Relaxed structures from a DFT study of gaseous pyrazine

They can include metastable forms and fragments. An ion may have rearranged or come apart. Learned potentials proposed many of the starting structures.

The neutral form of the molecule with SMILES c1cnccn1 (4 C, 4 H and 2 N atoms, singlet), relaxed in ωB97X-D3(BJ):
10
pbc="F F F"
C 1.152 0.648 -0.083
C 1.064 -0.717 -0.33
N -0.089 -1.375 -0.248
C -1.153 -0.648 0.083
C -1.064 0.717 0.329
N 0.089 1.375 0.249
H 2.105 1.166 -0.155
H 1.946 -1.293 -0.597
H -2.105 -1.167 0.155
H -1.946 1.293 0.597

The cation of the molecule with SMILES c1cnccn1 (4 C, 4 H and 2 N atoms, charge +1, doublet), relaxed in ωB97X-D3(BJ):
10
pbc="F F F"
C 1.227 -0.574 -0.006
C 1.057 0.846 -0.042
N -0.156 1.308 -0.032
C -1.227 0.574 0.009
C -1.057 -0.846 0.043
N 0.156 -1.308 0.032
H 2.215 -1.005 0.132
H 1.915 1.504 0.067
H -2.214 1.005 -0.131
H -1.915 -1.503 -0.072

The anion of the molecule with SMILES c1cnccn1 (4 C, 4 H and 2 N atoms, charge -1, doublet), relaxed in ωB97X-D3(BJ):
10
pbc="F F F"
C 1.133 0.669 -0.133
C 1.072 -0.679 -0.369
N -0.064 -1.44 -0.252
C -1.132 -0.669 0.134
C -1.073 0.679 0.368
N 0.064 1.44 0.252
H 2.086 1.185 -0.251
H 1.979 -1.206 -0.672
H -2.085 -1.186 0.254
H -1.979 1.206 0.669

The neutral form of the molecule with SMILES [c]1cnccn1 (4 C, 3 H and 2 N atoms, doublet), relaxed in ωB97X-D3(BJ):
9
pbc="F F F"
C 1.058 -1.147 0.094
C 1.477 0.184 0.031
N 0.558 1.136 -0.048
C -0.726 0.761 -0.063
C -1.107 -0.567 0
N -0.163 -1.52 0.08
H 2.52 0.477 0.045
H -1.469 1.55 -0.127
H -2.147 -0.875 -0.012

The cation of the molecule with SMILES [c]1cnccn1 (4 C, 3 H and 2 N atoms, charge +1, singlet), relaxed in ωB97X-D3(BJ):
9
pbc="F F F"
C 0.938 -1.055 0.088
C 1.578 0.161 0.044
N 0.584 1.031 -0.037
C -0.714 0.752 -0.065
C -1.195 -0.562 -0.01
N -0.188 -1.459 0.073
H 2.628 0.419 0.067
H -1.402 1.589 -0.133
H -2.231 -0.876 -0.027

The anion of the molecule with SMILES [c]1cnccn1 (4 C, 3 H and 2 N atoms, charge -1, singlet), relaxed in ωB97X-D3(BJ):
9
pbc="F F F"
C 1.155 -1.243 0.114
C 1.429 0.16 0.036
N 0.556 1.163 -0.055
C -0.73 0.788 -0.073
C -1.078 -0.547 -0.001
N -0.185 -1.539 0.089
H 2.474 0.478 0.051
H -1.486 1.57 -0.144
H -2.134 -0.829 -0.018
